Relaxed surfaces of ScTi3Zn4 (Im-3m)

Miller indices refer to the conventional cell with roughly a = 6.3 Å. A slab's termination, or an adsorbate's site, needn't be the most stable one. Unless it was free, the lattice is the bulk crystal's, which may come from another functional.

A (110) slab (3 Sc, 9 Ti and 12 Zn atoms), relaxed in PBEsol with the first 8 atoms held:
24
Lattice="5.4526 0 0 -1.8175 5.1407 0 0 0 26.03" pbc="T T F"
Ti 0 0 11.902
Zn 2.726 0 11.902
Zn -0.909 2.57 11.902
Sc 1.818 2.57 11.902
Zn 0.909 1.285 14.128
Ti 3.635 1.285 14.128
Ti 0 3.856 14.128
Zn 2.726 3.856 14.128
Sc 0 0 7.15
Zn 2.726 0 7.559
Zn -0.909 2.57 7.559
Ti 1.818 2.57 7.634
Zn 0.809 1.144 9.628
Zn 2.826 3.996 9.628
Ti 3.57 1.331 9.718
Ti 0.065 3.809 9.718
Zn 2.726 0 16.266
Zn -0.909 2.57 16.266
Sc 0 0 16.44
Ti 1.818 2.57 16.371
Ti 3.55 1.345 18.446
Ti 0.085 3.796 18.446
Zn 0.892 1.261 18.722
Zn 2.743 3.88 18.722

A (100) slab (4 Sc, 12 Ti and 16 Zn atoms), relaxed in PBEsol with the first 16 atoms held:
32
Lattice="6.2961 0 0 0 6.2961 0 0 0 25.9181" pbc="T T F"
Zn 1.574 1.574 10.598
Zn 4.722 1.574 10.598
Zn 1.574 4.722 10.598
Zn 4.722 4.722 10.598
Sc 0 0 12.172
Ti 3.148 0 12.172
Ti 0 3.148 12.172
Ti 3.148 3.148 12.172
Zn 1.574 1.574 13.746
Zn 4.722 1.574 13.746
Zn 1.574 4.722 13.746
Zn 4.722 4.722 13.746
Ti 0 0 15.32
Ti 3.148 0 15.32
Ti 0 3.148 15.32
Sc 3.148 3.148 15.32
Zn 1.457 1.457 7.401
Zn 4.839 1.457 7.401
Zn 1.457 4.839 7.401
Zn 4.839 4.839 7.401
Sc 3.148 3.148 8.866
Ti 0 0 9.014
Ti 3.148 0 8.983
Ti 0 3.148 8.983
Zn 1.517 1.517 16.916
Zn 4.779 1.517 16.916
Zn 1.517 4.779 16.916
Zn 4.779 4.779 16.916
Ti 3.148 0 18.27
Ti 0 3.148 18.27
Ti 3.148 3.148 18.355
Sc 0 0 18.711

A (211) slab (4 Sc, 12 Ti and 16 Zn atoms), relaxed in PBEsol with the first 16 atoms held:
32
Lattice="5.4526 0 0 0 8.904 0 0 0 23.8963" pbc="T T F"
Ti 1.818 2.226 10.02
Zn 4.544 2.226 10.02
Ti 1.818 6.678 10.02
Zn 4.544 6.678 10.02
Ti 0 0 11.306
Zn 2.726 0 11.306
Sc 0 4.452 11.306
Zn 2.726 4.452 11.306
Zn 0.909 2.226 12.591
Ti 3.635 2.226 12.591
Zn 0.909 6.678 12.591
Ti 3.635 6.678 12.591
Sc 1.818 0 13.876
Zn 4.544 0 13.876
Ti 1.818 4.452 13.876
Zn 4.544 4.452 13.876
Zn 2.789 2.412 7.548
Zn 2.789 6.492 7.548
Ti 0.108 2.331 7.683
Ti 0.108 6.573 7.683
Sc 3.652 0 8.541
Zn 1.251 4.452 8.568
Zn 0.941 0 8.651
Ti 3.888 4.452 8.723
Ti 5.215 2.236 15.151
Ti 5.215 6.668 15.151
Zn 2.448 2.253 15.404
Zn 2.448 6.651 15.404
Ti 3.655 0 16.248
Zn 0.821 4.452 16.217
Zn 0.886 0 16.344
Sc 3.553 4.452 16.585

A (310) slab (6 Sc, 18 Ti and 24 Zn atoms), relaxed in PBEsol with the first 16 atoms held:
48
Lattice="6.2961 0 0 -3.148 9.955 0 0 0 25.8505" pbc="T T F"
Zn 1.574 0 11.432
Zn 4.722 0 11.432
Ti 0 4.977 11.432
Ti 3.148 4.977 11.432
Zn 1.574 2.986 12.427
Zn 4.722 2.986 12.427
Ti 0 7.964 12.427
Sc 3.148 7.964 12.427
Ti 0 0.995 13.423
Ti 3.148 0.995 13.423
Zn -1.574 5.973 13.423
Zn 1.574 5.973 13.423
Sc 0 3.982 14.418
Ti 3.148 3.982 14.418
Zn -1.574 8.959 14.418
Zn 1.574 8.959 14.418
Zn -1.669 8.211 7.456
Zn 1.669 8.211 7.456
Ti 3.148 3.077 7.695
Ti 0 2.812 7.859
Sc 0 6.014 8.111
Zn 1.693 0.822 8.244
Zn 4.603 0.822 8.244
Ti 3.148 6.101 8.495
Ti 0 8.87 9.417
Ti 3.148 9.031 9.423
Zn 1.544 4.151 9.476
Zn 4.752 4.151 9.476
Sc 3.148 1.994 10.35
Ti 0 1.995 10.402
Zn -1.519 6.926 10.403
Zn 1.519 6.926 10.403
Zn 1.605 1.932 15.372
Zn 4.691 1.932 15.372
Ti 0 6.974 15.446
Ti 3.148 6.992 15.425
Ti 0 0.057 16.438
Zn 1.687 4.952 16.387
Zn 4.609 4.952 16.387
Sc 0 9.854 16.601
Ti 3.148 2.886 17.303
Ti 0 2.979 17.333
Zn -1.77 7.967 17.542
Zn 1.77 7.967 17.542
Ti 0 6.006 18.001
Zn 1.445 0.991 18.463
Zn 4.851 0.991 18.463
Sc 3.148 5.762 18.584

A (321) slab (7 Sc, 21 Ti and 28 Zn atoms), relaxed in PBEsol with the first 20 atoms held:
56
Lattice="5.4526 0 0 -1.8175 13.6011 0 0 0 26.6789" pbc="T T F"
Ti 1.818 0.972 11.657
Zn 4.544 0.972 11.657
Zn 0.909 7.772 11.657
Sc 3.635 7.772 11.657
Ti 1.818 5.343 12.498
Zn 4.544 5.343 12.498
Zn 0.909 12.144 12.498
Ti 3.635 12.144 12.498
Sc 0 2.915 13.339
Zn 2.726 2.915 13.339
Zn -0.909 9.715 13.339
Ti 1.818 9.715 13.339
Zn 0.909 0.486 14.181
Ti 3.635 0.486 14.181
Ti 0 7.286 14.181
Zn 2.726 7.286 14.181
Zn 0.909 4.858 15.022
Ti 3.635 4.858 15.022
Sc 0 11.658 15.022
Zn 2.726 11.658 15.022
Zn 2.644 13.103 7.523
Ti -0.164 13.054 7.735
Sc 1.819 3.964 8.147
Zn 1.069 10.664 8.189
Ti 3.821 10.706 8.382
Zn 4.556 3.814 8.595
Zn 2.978 1.553 8.827
Zn -0.902 8.179 9.113
Ti 0.221 1.427 9.155
Ti 1.788 8.291 9.202
Zn 2.986 5.895 9.685
Ti 0.221 5.82 9.995
Sc 1.75 12.672 9.952
Zn -0.977 12.612 10.138
Zn 0.737 3.396 10.801
Ti 3.381 3.397 10.825
Ti 0.031 10.195 10.79
Zn 2.75 10.247 10.835
Ti 1.76 2.413 15.811
Zn 1.039 9.17 15.765
Ti 3.734 9.21 15.836
Zn 4.436 2.353 15.942
Zn 2.843 0.137 16.656
Ti -1.745 13.585 16.663
Zn -0.845 6.74 16.76
Sc 1.9 6.771 16.908
Ti -0.028 4.297 17.423
Zn 2.727 4.207 17.472
Ti 1.571 11.209 17.482
Zn -1.238 11.142 17.707
Ti -0.045 8.889 18.091
Zn 0.933 1.951 18.303
Zn 2.709 9.008 18.287
Sc 3.658 1.928 18.694
Ti -0.025 13.079 18.918
Zn 2.715 12.969 19.057
